Relaxed crystal structures

HfMoO4 (C2/m), relaxed in r2SCAN:
{"group": "C2/m", "cell": {"a": 9.051, "b": 6.165, "c": 4.938, "beta": 95.13}, "sites": [["Mo", "4g", 0, 0.1969, 0], ["Hf", "4i", 0.3085, 0, 0.5284], ["O", "8j", 0.1728, 0.2115, 0.271], ["O", "4i", 0.1039, 0, 0.7659], ["O", "4i", 0.4553, 0, 0.2368]]}

HfMoO4 (C2/m), relaxed in PBEsol:
{"group": "C2/m", "cell": {"a": 9.02, "b": 6.12, "c": 4.907, "beta": 95}, "sites": [["Mo", "4g", 0, 0.1969, 0], ["Hf", "4i", 0.3087, 0, 0.5317], ["O", "8j", 0.1741, 0.2098, 0.2678], ["O", "4i", 0.1027, 0, 0.7619], ["O", "4i", 0.4563, 0, 0.2359]]}
